Relaxed structures: Pbam PbZrO3(100) on P42/mnm SnO2(100)

1 cell of PbZrO3(100) on 6 of SnO2(100), with [001] along [01-2]; the film is strained by −0.6% and −5.0% in the plane and +2.7% along its normal. The learned potential PET-MAD placed the film on the substrate, for up to three pairs of terminations. DFT then relaxed up to 6 Å on each side of the interface, with the rest of the substrate held and the rest of the film rigid, and the same atoms of each slab alone.

The interface (180 O, 28 Pb, 48 Sn and 28 Zr atoms), relaxed in r2SCAN+rVV10:
284
Lattice="6.4097 4.7519 0 -6.4097 9.5039 0 0 0 56" pbc="T T F"
O -0.001 1.725 7.007
O -3.206 6.477 7.007
O -0.001 6.477 7.007
O 3.204 6.477 7.007
O -3.206 11.229 7.007
O -0.001 11.229 7.007
Sn 1.601 2.321 8.041
Sn -1.603 7.073 8.041
Sn 1.601 7.073 8.041
Sn 4.806 7.073 8.041
Sn -1.603 11.825 8.041
Sn 1.601 11.825 8.041
O 0 3.425 8.9
O 3.205 3.425 8.9
O -3.205 8.177 8.9
O 0 8.177 8.9
O 3.205 8.177 8.9
O 0 12.929 8.9
O -1.604 5.725 9.558
O 1.601 5.725 9.558
O 4.806 5.725 9.558
O -4.809 10.477 9.558
O -1.604 10.477 9.558
O 1.601 10.477 9.558
Sn -0.001 0.005 10.443
Sn -3.206 4.757 10.443
Sn -0.001 4.757 10.443
Sn 3.203 4.757 10.443
Sn -3.206 9.509 10.443
Sn -0.001 9.509 10.443
O -1.604 3.822 11.35
O 1.601 3.822 11.35
O 4.806 3.822 11.35
O -4.809 8.574 11.35
O -1.604 8.574 11.35
O 1.601 8.574 11.35
O 0 1.451 11.902
O -3.205 6.203 11.902
O 0 6.203 11.902
O 3.205 6.203 11.902
O -3.205 10.955 11.902
O 0 10.955 11.902
Sn -1.602 2.376 12.815
Sn 1.602 2.376 12.815
Sn -4.807 7.128 12.815
Sn -1.602 7.128 12.815
Sn 1.602 7.128 12.815
Sn -1.602 11.88 12.815
O 0 3.3 13.738
O 3.205 3.3 13.738
O -3.205 8.052 13.738
O 0 8.052 13.738
O 3.205 8.052 13.738
O 0 12.803 13.738
O -1.602 5.676 14.267
O 1.602 5.676 14.267
O 4.807 5.676 14.267
O -4.807 10.427 14.267
O -1.602 10.427 14.267
O 1.602 10.427 14.267
Sn 0 0 15.191
Sn -3.205 4.752 15.191
Sn 0 4.752 15.191
Sn 3.205 4.752 15.191
Sn -3.205 9.504 15.191
Sn 0 9.504 15.191
O -1.602 3.828 16.114
O 1.602 3.828 16.114
O 4.807 3.828 16.114
O -4.807 8.58 16.114
O -1.602 8.58 16.114
O 1.602 8.58 16.114
O 0 1.452 16.643
O -3.205 6.204 16.643
O 0 6.204 16.643
O 3.205 6.204 16.643
O -3.205 10.956 16.643
O 0 10.956 16.643
Sn -1.602 2.376 17.567
Sn 1.602 2.376 17.567
Sn -4.807 7.128 17.567
Sn -1.602 7.128 17.567
Sn 1.602 7.128 17.567
Sn -1.602 11.88 17.567
O 0 3.3 18.49
O 3.205 3.3 18.49
O -3.205 8.052 18.49
O 0 8.052 18.49
O 3.205 8.052 18.49
O 0 12.803 18.49
O -1.602 5.676 19.019
O 1.602 5.676 19.019
O 4.807 5.676 19.019
O -4.807 10.427 19.019
O -1.602 10.427 19.019
O 1.602 10.427 19.019
Sn 0 0 19.942
Sn -3.205 4.752 19.942
Sn 0 4.752 19.942
Sn 3.205 4.752 19.942
Sn -3.205 9.504 19.942
Sn 0 9.504 19.942
O -1.611 3.805 20.848
O -1.6 8.567 20.832
O 1.596 8.565 20.846
O 1.609 3.818 20.853
O 4.811 3.842 20.867
O -4.802 8.581 20.85
O 0.033 1.427 21.397
O -3.229 6.195 21.41
O -0.017 6.174 21.418
O 3.187 6.177 21.404
O -3.166 10.957 21.423
O -0.01 10.958 21.431
Sn 1.64 2.363 22.329
Sn -1.623 7.141 22.282
Sn 1.588 7.117 22.292
Sn 4.817 7.064 22.289
Sn -4.83 7.177 22.336
Sn -1.585 11.95 22.374
O -0.01 3.344 23.094
O 3.205 3.399 23.234
O -3.187 8.113 23.182
O -0.006 8.088 23.18
O 3.198 8.052 23.172
O 0.019 12.896 23.277
O -1.648 5.811 23.84
O 1.558 5.765 23.844
O 1.61 10.538 23.832
O 4.84 5.773 23.855
O -4.75 10.568 23.904
O -1.6 10.566 23.883
Sn -0.032 4.696 24.538
Sn 3.187 9.412 24.632
Sn -3.16 9.403 24.742
Sn 0.003 9.473 24.658
Sn 3.211 4.772 24.769
Sn 0.068 0.054 24.883
O 1.483 3.756 25.536
O -1.57 3.951 25.588
O -4.715 8.714 25.722
O -1.52 8.78 25.732
O 1.599 8.801 25.692
O 4.833 4.035 25.79
O 2.91 5.803 26.456
O -0.072 1.421 26.586
Zr 0.995 2.966 27.398
Zr 4.584 5.614 27.554
Pb 0.822 7.007 27.569
Pb -2.375 4.746 27.926
O -0.004 4.27 28.353
O 4.105 7.18 28.611
O 2.22 2.324 28.722
O 1.731 8.675 28.709
O -1.136 6.773 28.883
O 4.849 4.322 28.974
O -2.755 9.152 29.037
O 0.656 11.475 29.15
Pb -0.326 9.486 29.836
O 1.463 6.309 29.929
Pb -3.421 7.258 29.982
O -2.182 4.568 30.223
Zr -3.583 10.483 30.195
Zr -0.347 12.746 30.252
Zr 2.701 7.947 30.41
Zr -0.417 5.671 30.454
O -5.355 9.467 30.543
Pb -0.453 2.14 30.688
Pb 2.841 4.402 30.735
O -1.762 11.287 30.68
O 0.319 4.16 31.645
O 3.78 6.701 31.621
O 1.738 8.964 31.833
O 2.281 2.169 31.926
O -0.939 6.861 31.947
O -3.066 8.968 31.893
O 5.039 4.211 31.954
O 0.617 11.808 32.045
O -0.272 1.866 33.032
Pb -5.165 9.128 33.023
Pb -1.956 11.62 33.09
O 2.584 4.727 33.198
Zr -1.988 7.972 33.316
Zr 1.219 10.341 33.315
Zr 1.218 3.219 33.442
Zr 4.423 5.59 33.441
Pb -1.985 4.346 33.635
O -0.621 9.477 33.565
O -3.381 6.494 33.694
Pb 1.207 6.826 33.672
O 0.143 4.353 34.745
O 3.778 7.032 34.733
O 2.182 2.148 34.882
O 5.044 4.302 34.9
O -0.915 7.016 34.912
O 1.726 8.937 34.87
O -2.966 8.926 35.036
O 0.672 11.601 35.029
O -2.216 4.71 36.084
Pb -3.602 6.859 36.136
Pb -0.386 9.128 36.107
O 1.437 6.474 36.207
Zr -3.606 10.361 36.336
Zr -0.4 12.731 36.336
Zr -0.401 5.61 36.46
Zr 2.806 7.979 36.458
O -1.77 11.229 36.585
Pb -0.397 2.103 36.658
Pb 2.817 4.372 36.686
O -5.421 9.461 36.715
O 0.243 4.173 37.758
O 3.877 6.845 37.764
O 2.293 2.267 37.884
O 4.932 4.185 37.928
O -1.022 6.898 37.918
O 1.84 9.048 37.901
O -3.062 9.102 38.048
O 0.574 11.779 38.059
O -0.175 1.742 39.1
Pb -1.997 11.577 39.122
O 2.584 4.727 39.236
Pb -5.193 9.093 39.16
Zr -1.988 7.972 39.354
Zr 1.219 10.341 39.353
Zr 1.218 3.219 39.48
Zr 4.423 5.59 39.479
O -0.621 9.477 39.603
Pb -1.985 4.346 39.673
O -3.381 6.494 39.733
Pb 1.207 6.826 39.71
O 0.143 4.353 40.783
O 3.778 7.032 40.772
O 2.182 2.148 40.92
O 5.044 4.302 40.938
O 1.726 8.937 40.908
O -0.915 7.016 40.95
O -2.966 8.926 41.074
O 0.672 11.601 41.067
O -2.216 4.71 42.122
Pb -0.386 9.128 42.144
O 1.437 6.474 42.244
Pb -3.602 6.859 42.174
Zr -3.606 10.361 42.374
Zr -0.4 12.731 42.374
Zr -0.401 5.61 42.498
Zr 2.806 7.979 42.496
O -1.77 11.229 42.623
Pb -0.397 2.103 42.696
Pb 2.817 4.372 42.724
O -5.421 9.461 42.753
O 0.236 4.14 43.725
O 3.872 6.879 43.809
O 2.265 2.244 43.895
O 4.892 4.17 43.914
O 1.857 9.132 43.903
O -0.93 6.914 44.024
O -2.968 9.17 44.109
O 0.544 11.813 44.131
O -0.212 1.705 45.074
Pb -2.038 11.624 45.09
O 2.557 4.66 45.204
Pb -5.17 9.135 45.157
Zr -1.886 8.01 45.408
Zr 1.271 10.348 45.359
Zr 1.11 3.216 45.507
Zr 4.354 5.608 45.523
O -3.474 6.78 45.769
O -0.548 9.556 45.791
Pb -2.219 4.119 45.938
Pb 1.031 6.453 46.066
O 0.067 4.457 46.637
O 3.672 6.922 46.782
O 2.066 2.082 46.919
O 5.133 4.275 46.872
O -0.948 7.197 47.119
O 1.974 9.348 47.079
O -2.906 9.037 47.266
O 0.642 11.653 47.316
Pb -3.504 6.719 48.04
Pb -0.161 9.114 48.073
Zr -3.689 10.45 48.31
Zr -0.471 12.857 48.331
O -1.984 11.516 48.917
O -5.308 9.306 48.984

The strained slab of Pbam PbZrO3(100) alone (84 O, 28 Pb and 28 Zr atoms), relaxed in r2SCAN+rVV10:
140
Lattice="6.4097 4.7519 0 -6.4097 9.5039 0 0 0 35.84" pbc="T T F"
O -0.253 1.861 6.836
O 2.829 4.402 6.899
Zr 1.311 3.079 7.483
Zr 4.524 5.487 7.5
Pb 0.993 6.824 7.733
Pb -2.078 4.483 7.776
O 0.188 4.297 8.467
O 3.727 6.907 8.519
O -1.145 6.596 8.736
O 1.779 8.754 8.695
O 5.142 4.38 8.935
O 2.089 2.205 8.992
O -2.879 9.027 9.047
O 0.78 11.511 9.217
Pb -0.175 9.513 9.774
Pb -3.363 7.099 9.927
O -2.085 4.384 10.045
O 1.376 6.388 9.993
Zr -3.524 10.358 10.315
Zr -0.29 12.754 10.331
Zr 2.714 7.937 10.405
Zr -0.439 5.605 10.455
Pb -0.42 2.072 10.649
O -1.714 11.28 10.645
Pb 2.848 4.34 10.748
O -5.385 9.52 10.757
O 0.338 4.146 11.649
O 3.75 6.734 11.681
O 1.731 9.037 11.767
O -1.014 6.807 11.925
O 2.359 2.242 11.952
O 4.983 4.193 11.951
O -3.061 9.01 11.991
O 0.61 11.825 12.119
O -0.237 1.824 13.031
Pb -5.157 9.118 13.132
Pb -1.942 11.608 13.123
O 2.596 4.712 13.212
Zr -1.976 7.957 13.33
Zr 1.231 10.326 13.329
Zr 1.23 3.204 13.456
Zr 4.435 5.575 13.456
Pb -1.973 4.331 13.649
O -0.609 9.462 13.58
O -3.369 6.48 13.709
Pb 1.219 6.812 13.687
O 3.79 7.017 14.748
O 0.155 4.338 14.76
O 2.194 2.133 14.897
O 5.056 4.288 14.914
O -0.903 7.002 14.927
O 1.738 8.923 14.884
O 0.684 11.586 15.043
O -2.954 8.911 15.051
O -2.204 4.695 16.098
Pb -0.374 9.113 16.121
O 1.449 6.46 16.221
Pb -3.59 6.845 16.15
Zr -3.594 10.346 16.35
Zr -0.388 12.717 16.351
Zr -0.389 5.596 16.474
Zr 2.818 7.965 16.473
O -1.758 11.214 16.6
Pb -0.385 2.088 16.672
Pb 2.829 4.357 16.7
O -5.409 9.446 16.729
O 0.255 4.158 17.772
O 3.889 6.83 17.778
O 2.305 2.252 17.898
O 4.944 4.171 17.943
O -1.01 6.883 17.932
O 1.852 9.034 17.916
O -3.05 9.087 18.062
O 0.586 11.764 18.073
O -0.163 1.727 19.114
Pb -1.985 11.562 19.136
Pb -5.181 9.078 19.174
O 2.596 4.712 19.25
Zr -1.976 7.957 19.368
Zr 1.231 10.326 19.367
Zr 1.23 3.204 19.494
Zr 4.435 5.575 19.493
O -0.609 9.462 19.617
Pb -1.973 4.331 19.687
O -3.369 6.48 19.747
Pb 1.219 6.812 19.724
O 0.155 4.338 20.798
O 3.79 7.017 20.786
O 2.194 2.133 20.934
O 1.738 8.923 20.922
O 5.056 4.288 20.952
O -0.903 7.002 20.965
O -2.954 8.911 21.089
O 0.684 11.586 21.081
O -2.204 4.695 22.136
Pb -3.59 6.845 22.188
Pb -0.374 9.113 22.159
O 1.449 6.46 22.259
Zr -3.594 10.346 22.388
Zr -0.388 12.717 22.389
Zr -0.389 5.596 22.512
Zr 2.818 7.965 22.511
O -1.758 11.214 22.637
Pb -0.385 2.088 22.71
Pb 2.829 4.357 22.738
O -5.409 9.446 22.767
O 0.247 4.126 23.739
O 3.884 6.864 23.824
O 2.277 2.229 23.91
O 4.904 4.155 23.928
O 1.869 9.117 23.918
O -0.918 6.899 24.039
O -2.956 9.156 24.123
O 0.556 11.798 24.145
O -0.2 1.69 25.088
Pb -2.026 11.61 25.104
O 2.569 4.645 25.218
Pb -5.158 9.121 25.171
Zr -1.874 7.995 25.423
Zr 1.283 10.333 25.373
Zr 1.122 3.201 25.522
Zr 4.365 5.593 25.537
O -3.462 6.765 25.783
O -0.536 9.541 25.805
Pb -2.207 4.105 25.952
Pb 1.043 6.438 26.081
O 0.079 4.443 26.651
O 3.684 6.907 26.797
O 2.078 2.067 26.933
O 5.145 4.26 26.887
O -0.936 7.182 27.133
O 1.986 9.333 27.093
O -2.894 9.022 27.28
O 0.654 11.638 27.331
Pb -3.492 6.704 28.055
Pb -0.149 9.099 28.088
Zr -3.678 10.436 28.324
Zr -0.46 12.842 28.345
O -1.972 11.501 28.932
O -5.296 9.292 28.998

The interface (180 O, 28 Pb, 48 Sn and 28 Zr atoms), relaxed in r2SCAN+rVV10:
284
Lattice="6.4097 4.7519 0 -6.4097 9.5039 0 0 0 56" pbc="T T F"
O -0.001 1.725 6.907
O -3.206 6.477 6.907
O -0.001 6.477 6.907
O 3.204 6.477 6.907
O -3.206 11.229 6.907
O -0.001 11.229 6.907
Sn 1.601 2.321 7.941
Sn -1.603 7.073 7.941
Sn 1.601 7.073 7.941
Sn 4.806 7.073 7.941
Sn -1.603 11.825 7.941
Sn 1.601 11.825 7.941
O 0 3.425 8.8
O 3.205 3.425 8.8
O -3.205 8.177 8.8
O 0 8.177 8.8
O 3.205 8.177 8.8
O 0 12.929 8.8
O -1.604 5.725 9.458
O 1.601 5.725 9.458
O 4.806 5.725 9.458
O -4.809 10.477 9.458
O -1.604 10.477 9.458
O 1.601 10.477 9.458
Sn -0.001 0.005 10.343
Sn -3.206 4.757 10.343
Sn -0.001 4.757 10.343
Sn 3.203 4.757 10.343
Sn -3.206 9.509 10.343
Sn -0.001 9.509 10.343
O -1.604 3.822 11.251
O 1.601 3.822 11.251
O 4.806 3.822 11.251
O -4.809 8.574 11.251
O -1.604 8.574 11.251
O 1.601 8.574 11.251
O 0 1.451 11.802
O -3.205 6.203 11.802
O 0 6.203 11.802
O 3.205 6.203 11.802
O -3.205 10.955 11.802
O 0 10.955 11.802
Sn -1.602 2.376 12.715
Sn 1.602 2.376 12.715
Sn -4.807 7.128 12.715
Sn -1.602 7.128 12.715
Sn 1.602 7.128 12.715
Sn -1.602 11.88 12.715
O 0 3.3 13.638
O 3.205 3.3 13.638
O -3.205 8.052 13.638
O 0 8.052 13.638
O 3.205 8.052 13.638
O 0 12.803 13.638
O -1.602 5.676 14.167
O 1.602 5.676 14.167
O 4.807 5.676 14.167
O -4.807 10.427 14.167
O -1.602 10.427 14.167
O 1.602 10.427 14.167
Sn 0 0 15.091
Sn -3.205 4.752 15.091
Sn 0 4.752 15.091
Sn 3.205 4.752 15.091
Sn -3.205 9.504 15.091
Sn 0 9.504 15.091
O -1.602 3.828 16.014
O 1.602 3.828 16.014
O 4.807 3.828 16.014
O -4.807 8.58 16.014
O -1.602 8.58 16.014
O 1.602 8.58 16.014
O 0 1.452 16.543
O -3.205 6.204 16.543
O 0 6.204 16.543
O 3.205 6.204 16.543
O -3.205 10.956 16.543
O 0 10.956 16.543
Sn -1.602 2.376 17.467
Sn 1.602 2.376 17.467
Sn -4.807 7.128 17.467
Sn -1.602 7.128 17.467
Sn 1.602 7.128 17.467
Sn -1.602 11.88 17.467
O 0 3.3 18.39
O 3.205 3.3 18.39
O -3.205 8.052 18.39
O 0 8.052 18.39
O 3.205 8.052 18.39
O 0 12.803 18.39
O -1.602 5.676 18.919
O 1.602 5.676 18.919
O 4.807 5.676 18.919
O -4.807 10.427 18.919
O -1.602 10.427 18.919
O 1.602 10.427 18.919
Sn 0 0 19.843
Sn -3.205 4.752 19.843
Sn 0 4.752 19.843
Sn 3.205 4.752 19.843
Sn -3.205 9.504 19.843
Sn 0 9.504 19.843
O 1.599 3.845 20.748
O 4.808 3.826 20.742
O -4.8 8.56 20.727
O -1.6 3.831 20.759
O -1.605 8.565 20.763
O 1.597 8.571 20.764
O 0.016 1.463 21.331
O -3.198 6.175 21.319
O -0.011 6.186 21.323
O 3.23 6.195 21.32
O -0.027 10.941 21.298
O -3.22 10.958 21.323
Sn -1.581 2.413 22.242
Sn 1.605 2.465 22.244
Sn -1.606 7.118 22.228
Sn 1.608 7.101 22.216
Sn -1.627 11.917 22.226
Sn 1.594 11.862 22.165
O 0.033 12.876 23.007
O -0.001 3.424 23.146
O 3.208 3.423 23.109
O -3.216 8.081 23.097
O -0.01 8.059 23.144
O 3.182 8.117 23.078
O -1.589 10.541 23.743
O 1.553 10.546 23.729
O -4.795 10.587 23.74
O -1.652 5.772 23.805
O 1.617 5.802 23.778
O 4.862 5.866 23.816
Sn -3.214 9.496 24.54
Sn 0.045 14.187 24.515
Sn -0.006 9.435 24.62
Sn 3.153 9.47 24.56
Sn -0.005 4.779 24.722
Sn 3.244 4.826 24.703
O 4.877 3.818 25.357
O -1.702 3.766 25.522
O -4.779 8.838 25.607
O -1.647 8.855 25.638
O 1.655 4.014 25.658
O 1.603 8.871 25.68
O -0.201 5.791 26.455
O 3.219 6.152 26.518
Pb -2.306 6.98 27.181
Zr 4.355 7.673 27.419
Zr 1.529 5.479 27.522
Pb 5.099 3.991 27.903
O -0.784 1.991 28.441
O 2.105 4.052 28.649
O -2.618 4.321 28.631
O -1.415 8.328 28.613
O 1.063 6.758 28.935
O -3.809 6.93 28.889
O -1.984 11.693 29.08
O -5.855 8.838 29.195
Pb -3.467 8.957 29.883
O 4.416 4.788 30.109
Zr -3.376 5.494 30.216
Zr -0.174 7.915 30.16
Zr 3.095 3.146 30.333
O 1.173 9.431 30.321
Zr -0.113 0.855 30.43
O 1.582 1.872 30.422
Pb -0.12 11.598 30.443
Pb -0.065 4.279 30.563
O -1.482 6.327 30.642
Pb 3.039 6.656 30.731
O -0.956 2.322 31.631
O 2.059 4.545 31.593
O -3.941 7.033 31.746
O -1.24 8.998 31.768
O 0.823 7.075 31.921
O 3.452 9.07 31.945
O -6.082 9.124 31.998
O -2.331 11.816 31.955
Pb -1.764 6.818 32.919
O -0.34 4.657 32.975
Pb 1.43 9.034 33.13
O 3.268 6.473 33.156
Zr -4.98 7.98 33.274
Zr -1.777 10.363 33.273
Zr -1.777 3.229 33.4
Zr 1.428 5.61 33.399
O 0.062 11.227 33.523
Pb 1.427 2.102 33.593
Pb 4.644 4.373 33.63
O -3.587 9.458 33.653
O -0.701 2.095 34.704
O 2.073 4.168 34.692
O -2.74 4.3 34.84
O -2.284 11.766 34.828
O 0.807 6.898 34.858
O 0.356 13.687 34.871
O -4.002 7.026 34.995
O -1.23 9.103 34.987
O 1.657 1.738 36.042
Pb -3.366 9.093 36.094
Pb -0.172 11.576 36.065
O 4.414 4.725 36.165
Zr -3.362 5.591 36.294
Zr -0.158 7.972 36.294
Zr -0.158 0.837 36.418
Zr 3.045 3.22 36.416
O 1.212 9.475 36.543
Pb -0.161 4.345 36.616
Pb 3.034 6.828 36.644
O -1.547 6.491 36.673
O -0.801 2.275 37.716
O 1.974 4.355 37.722
O 3.558 8.933 37.842
O 0.919 7.014 37.886
O -5.946 9.054 37.876
O -2.398 11.656 37.859
O -3.906 6.85 38.006
O -1.132 8.925 38.017
O -0.383 4.706 39.058
Pb -1.775 6.859 39.118
Pb 1.438 9.127 39.08
O 3.268 6.473 39.194
Zr -4.98 7.98 39.312
Zr -1.777 10.363 39.311
Zr -1.777 3.229 39.438
Zr 1.428 5.61 39.437
Pb 1.427 2.102 39.631
O 0.062 11.227 39.561
Pb 4.644 4.373 39.668
O -3.587 9.458 39.691
O -0.701 2.095 40.742
O 2.073 4.168 40.73
O -2.74 4.3 40.878
O 0.807 6.898 40.896
O -2.284 11.766 40.866
O 0.356 13.687 40.909
O -4.002 7.026 41.032
O -1.23 9.103 41.025
O 1.657 1.738 42.08
Pb -3.366 9.093 42.132
Pb -0.172 11.576 42.103
O 4.414 4.725 42.203
Zr -3.362 5.591 42.332
Zr -0.158 7.972 42.332
Zr -0.158 0.837 42.456
Zr 3.045 3.22 42.454
O 1.212 9.475 42.581
Pb -0.161 4.345 42.654
O -1.547 6.491 42.711
Pb 3.034 6.828 42.682
O -2.755 4.105 43.772
O 1.986 4.298 43.822
O 0.99 6.969 43.841
O -0.637 2.229 43.903
O -5.89 9.039 43.852
O -2.492 11.598 43.887
O -3.899 6.685 44.121
O -1.067 8.856 44.058
O -0.422 4.817 44.979
Pb 1.364 9.34 45.038
O 0.015 11.187 45.045
Pb -1.84 6.92 45.142
O 3.275 6.529 45.343
Zr -1.76 3.26 45.445
Zr 1.44 5.646 45.399
Zr -5.061 7.981 45.388
Zr -1.832 10.321 45.371
Pb 4.547 4.202 45.593
O -3.425 9.116 45.616
Pb 1.423 2.062 45.653
O 1.892 4.107 46.714
O -2.205 11.765 46.796
O 0.073 13.523 46.799
O -0.439 2.55 46.853
O -2.527 4.449 46.976
O 0.64 6.584 47.103
O -0.818 9.317 47.051
O 1.884 11.455 47.145
Pb 0.218 4.213 48.148
Pb -0.404 11.774 48.12
Zr -0.156 7.966 48.237
Zr -3.423 5.582 48.253
O -1.779 6.772 48.833
O 1.449 9.099 48.938

The strained slab of Pbam PbZrO3(100) alone (84 O, 28 Pb and 28 Zr atoms), relaxed in r2SCAN+rVV10:
140
Lattice="6.4097 4.7519 0 -6.4097 9.5039 0 0 0 35.84" pbc="T T F"
O 3.002 7.018 6.846
O -0.163 4.575 6.927
Zr -1.782 3.378 7.535
Zr 1.451 5.788 7.515
Pb 4.91 4.405 7.727
Pb -1.96 7.209 7.675
O -1.099 1.992 8.679
O 2.52 4.706 8.674
O 0.45 6.929 8.732
O -2.517 4.676 8.778
O -3.718 7.239 9.008
O -1.486 8.909 8.988
O -2.031 12.139 9
O -6.102 9.071 9.068
O 1.446 2.305 10.197
Pb -3.409 9.219 10.162
Pb -0.163 11.877 10.263
Zr -0.1 1.046 10.436
Zr 3.096 3.408 10.399
Zr -3.384 5.729 10.365
Zr -0.16 8.154 10.358
O 1.198 9.628 10.363
Pb -0.087 4.475 10.608
O 4.445 4.963 10.671
Pb 3.135 6.81 10.749
O -1.49 6.552 10.779
O -0.959 2.567 11.662
O 1.975 4.732 11.666
O -3.928 7.216 11.847
O -1.288 9.164 11.876
O -2.424 11.885 11.928
O -2.97 4.507 12.03
O 0.809 7.31 12.047
O -5.931 9.351 11.991
O -0.368 4.879 13.08
Pb -1.749 6.979 13.065
O 3.27 6.664 13.212
Zr -4.978 8.171 13.33
Pb 1.46 9.232 13.275
Zr -1.775 10.554 13.329
Zr -1.774 3.42 13.456
Zr 1.431 5.801 13.456
Pb 1.43 2.293 13.649
O 0.065 11.418 13.58
Pb 4.646 4.564 13.687
O -3.584 9.648 13.709
O 2.076 4.359 14.748
O -0.699 2.286 14.76
O -2.738 4.491 14.897
O 0.81 7.088 14.914
O -6.051 9.126 14.927
O -2.281 11.957 14.884
O -1.228 9.294 15.043
O -3.999 7.217 15.051
O 1.66 1.929 16.098
Pb -0.169 11.767 16.121
O 4.417 4.916 16.221
Pb -3.363 9.284 16.151
Zr -3.359 5.782 16.35
Zr -0.155 8.163 16.351
Zr -0.155 1.028 16.474
Zr 3.048 3.411 16.473
O 1.215 9.666 16.6
Pb -0.159 4.536 16.673
O -1.544 6.682 16.729
Pb 3.037 7.019 16.7
O -0.798 2.466 17.772
O 1.977 4.546 17.778
O -2.849 4.372 17.898
O 0.922 7.205 17.943
O -5.943 9.245 17.932
O -2.395 11.846 17.916
O -3.904 7.041 18.062
O -1.129 9.116 18.073
O -0.381 4.897 19.114
Pb 1.441 9.318 19.137
Pb -1.772 7.05 19.174
O 3.27 6.664 19.25
Zr -4.978 8.171 19.368
Zr -1.775 10.554 19.367
Zr -1.774 3.42 19.494
Zr 1.431 5.801 19.494
O 0.065 11.418 19.618
Pb 1.43 2.293 19.687
Pb 4.646 4.564 19.724
O -3.584 9.648 19.747
O -0.699 2.286 20.798
O 2.076 4.359 20.786
O -2.738 4.491 20.935
O -2.281 11.957 20.922
O 0.81 7.088 20.952
O -6.051 9.126 20.965
O -3.999 7.217 21.089
O -1.228 9.294 21.081
O 1.66 1.929 22.136
Pb -3.363 9.284 22.188
Pb -0.169 11.767 22.159
O 4.417 4.916 22.259
Zr -3.359 5.782 22.388
Zr -0.155 8.163 22.389
Zr -0.155 1.028 22.512
Zr 3.048 3.411 22.511
O 1.215 9.666 22.638
Pb -0.159 4.536 22.71
Pb 3.037 7.019 22.738
O -1.544 6.682 22.767
O -2.752 4.296 23.828
O 1.989 4.489 23.878
O 0.993 7.16 23.897
O -5.887 9.23 23.908
O -2.49 11.789 23.944
O -0.634 2.42 23.959
O -1.064 9.047 24.114
O -3.897 6.875 24.177
O -0.42 5.007 25.035
Pb 1.367 9.531 25.094
O 0.018 11.378 25.101
Pb -1.837 7.111 25.199
O 3.277 6.72 25.399
Zr -5.058 8.172 25.444
Zr -1.829 10.511 25.427
Zr -1.757 3.451 25.501
Zr 1.443 5.837 25.455
Pb 4.55 4.393 25.65
Pb 1.426 2.253 25.709
O -3.423 9.307 25.673
O 1.894 4.298 26.77
O -0.436 2.741 26.909
O -2.203 11.956 26.852
O 0.076 13.714 26.855
O -2.524 4.64 27.032
O -0.816 9.508 27.107
O 0.643 6.775 27.159
O -4.523 6.894 27.201
Pb 0.22 4.404 28.204
Pb -0.401 11.965 28.176
Zr -3.42 5.773 28.309
Zr -0.153 8.157 28.293
O -1.777 6.963 28.89
O 1.452 9.29 28.994
